Relaxed crystal structures

NaHSO4 (Cc), relaxed in r2SCAN+rVV10:
{"group": "Cc", "cell": {"a": 5.55, "b": 8.857, "c": 6.732, "beta": 93.04}, "sites": [["Na", "4a", 0, 0.0028, 0], ["S", "4a", -0.0033, 0.3621, 0.2429], ["O", "4a", 0.0251, 0.263, 0.4369], ["O", "4a", 0.9639, 0.2561, 0.0756], ["O", "4a", 0.2176, 0.4495, 0.2352], ["O", "4a", 0.7807, 0.4519, 0.2645], ["H", "4a", 0.1998, 0.26, 0.4894]]}

Na(H2SO4)(HSO4) (P1), relaxed in r2SCAN+rVV10:
{"group": "P1", "cell": {"a": 5.805, "b": 5.321, "c": 6.049, "alpha": 87.05, "beta": 88.27, "gamma": 58.42}, "sites": [["Na", "1a", 0, 0, 0], ["S", "1a", 0.6626, 0.6945, 0.2779], ["O", "1a", 0.7996, 0.5325, 0.4943], ["O", "1a", 0.7369, 0.4835, 0.106], ["O", "1a", 0.7038, 0.9329, 0.2237], ["O", "1a", 0.3598, 0.8245, 0.3334], ["H", "1a", 0.9839, 0.5152, 0.5173], ["H", "1a", 0.3285, 0.682, 0.4328], ["S", "1a", 0.3936, 0.2756, 0.752], ["O", "1a", 0.3135, 0.4951, 0.9482], ["O", "1a", 0.2517, 0.4779, 0.5554], ["O", "1a", 0.6827, 0.1211, 0.7299], ["O", "1a", 0.2764, 0.0997, 0.8058], ["H", "1a", 0.4797, 0.4827, 1.0023]]}

NaH2P3O6F6 (C2/c), relaxed in r2SCAN+rVV10:
{"group": "C2/c", "cell": {"a": 9.367, "b": 17.678, "c": 6.685, "beta": 108.86}, "sites": [["Na", "4a", 0, 0, 0], ["P", "4e", 0, 0.174, 0.75], ["P", "8f", 0.283, 0.9129, 0.8601], ["O", "8f", -0.0197, 0.1315, 0.9315], ["O", "8f", 0.1819, 0.9785, 0.8244], ["O", "8f", 0.2298, 0.8379, 0.9246], ["F", "8f", 0.132, 0.2304, 0.8314], ["F", "8f", 0.4375, 0.9295, 0.0253], ["F", "8f", 0.333, 0.8938, 0.6689], ["H", "8f", 0.1411, 0.845, 0.9821]]}

NaH2S2O7F (P-1), relaxed in r2SCAN+rVV10:
{"group": "P-1", "cell": {"a": 5.443, "b": 9.07, "c": 7.182, "alpha": 83.97, "beta": 93.87, "gamma": 73.61}, "sites": [["Na", "1a", 0, 0, 0], ["Na", "1b", 0, 0, 0.5], ["S", "2i", 0.9447, 0.3296, 0.2071], ["S", "2i", 0.4344, 0.1358, 0.7365], ["O", "2i", -0.0406, 0.2518, 0.0434], ["O", "2i", 0.8667, 0.2616, 0.3746], ["O", "2i", 0.2105, 0.3565, 0.2569], ["O", "2i", 0.7628, 0.4936, 0.1404], ["O", "2i", 0.2365, 0.0591, 0.7447], ["O", "2i", 0.6844, 0.0405, 0.7039], ["O", "2i", 0.3541, 0.2901, 0.6288], ["F", "2i", 0.4792, 0.1718, 0.944], ["H", "2i", 0.2653, 0.3285, 0.3937], ["H", "2i", 0.7314, 0.5614, 0.2414]]}

NaH2PO4 (Fdd2), relaxed in PBE0:
{"group": "Fdd2", "cell": {"a": 10.063, "b": 10.184, "c": 6.423}, "sites": [["Na", "8a", 0, 0, 0.52], ["P", "8a", 0, 0, 0.9904], ["O", "16b", 0.1172, 0.9566, 0.1397], ["O", "16b", 0.0445, 0.1175, 0.8658], ["H", "16b", 0.1918, 0.0243, 0.1331]]}

NaH2P3O6F6 (C2/c), relaxed in PBE0:
{"group": "C2/c", "cell": {"a": 11.105, "b": 18.585, "c": 7.061, "beta": 109.59}, "sites": [["Na", "4a", 0, 0, 0], ["P", "4e", 0, 0.1678, 0.75], ["P", "8f", 0.2541, 0.9206, 0.8875], ["O", "8f", 0.9629, 0.1271, 0.9026], ["O", "8f", 0.153, 0.9748, 0.8199], ["O", "8f", 0.2312, 0.855, 1], ["F", "8f", 0.1074, 0.2214, 0.8563], ["F", "8f", 0.3815, 0.9532, 0.02], ["F", "8f", 0.2948, 0.8906, 0.7163], ["H", "8f", 0.1512, 0.8586, 1.042]]}

NaH2P3O6F6 (C2/c), relaxed in r2SCAN+rVV10:
{"group": "C2/c", "cell": {"a": 16.45, "b": 8.628, "c": 6.759, "beta": 90.01}, "sites": [["Na", "4a", 0, 0, 0], ["P", "4e", 0, 0.3526, 0.75], ["P", "8f", 0.1627, 0.8516, 0.7511], ["O", "8f", 0.9775, 0.2664, 0.9323], ["O", "8f", 0.0973, 0.9667, 0.7418], ["O", "8f", 0.1624, 0.736, 0.9217], ["F", "8f", 0.0692, 0.4678, 0.7985], ["F", "8f", 0.2475, 0.9252, 0.7544], ["F", "8f", 0.1688, 0.7568, 0.5585], ["H", "8f", 0.1059, 0.7264, 0.9875]]}

NaH2P3O6F6 (Pbcn), relaxed in r2SCAN+rVV10:
{"group": "Pbcn", "cell": {"a": 16.43, "b": 8.605, "c": 6.773}, "sites": [["Na", "4a", 0, 0, 0], ["P", "4c", 0, 0.3533, 0.75], ["P", "8d", 0.163, 0.8511, 0.7519], ["O", "8d", 0.9773, 0.2669, 0.9318], ["O", "8d", 0.0973, 0.9662, 0.7414], ["O", "8d", 0.163, 0.7372, 0.9246], ["F", "8d", 0.0693, 0.4688, 0.7986], ["F", "8d", 0.2478, 0.9253, 0.755], ["F", "8d", 0.1688, 0.7541, 0.5617], ["H", "8d", 0.1062, 0.727, 0.9896]]}

NaH2P3O6F6 (Cmc21), relaxed in r2SCAN+rVV10:
{"group": "Cmc2_1", "cell": {"a": 17.127, "b": 10.326, "c": 5.864}, "sites": [["Na", "4a", 0, 0.0093, 0], ["H", "8b", 0.0813, 0.3278, 0.1867], ["P", "4a", 0, 0.3168, 0.8149], ["P", "8b", 0.1517, 0.1688, 0.3094], ["O", "4a", 0, 0.1837, 0.7248], ["O", "4a", 0, 0.3391, 0.0687], ["O", "8b", 0.0916, 0.073, 0.257], ["O", "8b", 0.1355, 0.311, 0.2516], ["F", "8b", 0.0692, 0.3948, 0.7152], ["F", "8b", 0.1769, 0.1666, 0.5603], ["F", "8b", 0.2301, 0.137, 0.1953]]}

NaH2P3O6F6 (Cc), relaxed in r2SCAN+rVV10:
{"group": "Cc", "cell": {"a": 9.159, "b": 17.412, "c": 6.775, "beta": 110.14}, "sites": [["Na", "4a", 0, 0.0011, 0], ["H", "4a", 0.1174, 0.1639, 0.4806], ["H", "4a", 0.3336, 0.3469, 0.5129], ["P", "4a", 0.1963, 0.4231, 0.626], ["P", "4a", 0.2696, 0.1019, 0.3584], ["P", "4a", 0.4497, 0.3258, 0.2271], ["O", "4a", 0.0022, 0.1323, 0.5723], ["O", "4a", 0.1793, 0.0306, 0.3296], ["O", "4a", 0.2023, 0.1751, 0.4174], ["O", "4a", 0.242, 0.3441, 0.5684], ["O", "4a", 0.3104, 0.4856, 0.6684], ["O", "4a", 0.4592, 0.3642, 0.4275], ["F", "4a", 0.0353, 0.2522, 0.7759], ["F", "4a", 0.0416, 0.4445, 0.4535], ["F", "4a", 0.1377, 0.4082, 0.8087], ["F", "4a", 0.2817, 0.2967, 0.1187], ["F", "4a", 0.311, 0.1237, 0.1646], ["F", "4a", 0.4335, 0.0931, 0.5224]]}

NaH2P3O6F6 (P1), relaxed in r2SCAN+rVV10:
{"group": "P1", "cell": {"a": 7.269, "b": 8.435, "c": 9.469, "alpha": 115.29, "beta": 93, "gamma": 111.68}, "sites": [["Na", "1a", 0, 0, 0], ["Na", "1a", 0.4972, 0, 0.0002], ["H", "1a", 0.2118, 0.3785, 0.3251], ["H", "1a", 0.4706, 0.9655, 0.306], ["H", "1a", 0.517, 0.9774, 0.6723], ["H", "1a", 0.7719, 0.6306, 0.6722], ["P", "1a", 0.1353, 0.8276, 0.6382], ["P", "1a", 0.1742, 0.7454, 0.1526], ["P", "1a", 0.4709, 0.4286, 0.2216], ["P", "1a", 0.5233, 0.5669, 0.7849], ["P", "1a", 0.8207, 0.1979, 0.8076], ["P", "1a", 0.8519, 0.146, 0.3513], ["O", "1a", 0.0176, 0.1978, 0.2714], ["O", "1a", 0.173, 0.8277, 0.0442], ["O", "1a", 0.3367, 0.8658, 0.3118], ["O", "1a", 0.3459, 0.8919, 0.7279], ["O", "1a", 0.3499, 0.4892, 0.3453], ["O", "1a", 0.3699, 0.2357, 0.0787], ["O", "1a", 0.6226, 0.7595, 0.9283], ["O", "1a", 0.6346, 0.5183, 0.6512], ["O", "1a", 0.6381, 0.0834, 0.2694], ["O", "1a", 0.6524, 0.0558, 0.6518], ["O", "1a", 0.8102, 0.1607, 0.9454], ["O", "1a", 0.9679, 0.8095, 0.7225], ["F", "1a", 0.0213, 0.2168, 0.7569], ["F", "1a", 0.0719, 0.6344, 0.4809], ["F", "1a", 0.1441, 0.962, 0.5657], ["F", "1a", 0.1865, 0.5484, 0.0662], ["F", "1a", 0.3091, 0.5203, 0.7007], ["F", "1a", 0.464, 0.3986, 0.8248], ["F", "1a", 0.5566, 0.5954, 0.1809], ["F", "1a", 0.6715, 0.4624, 0.3174], ["F", "1a", 0.837, 0.402, 0.8515], ["F", "1a", 0.8585, 0.9873, 0.3896], ["F", "1a", 0.906, 0.3138, 0.5246], ["F", "1a", 0.9709, 0.6794, 0.1985]]}
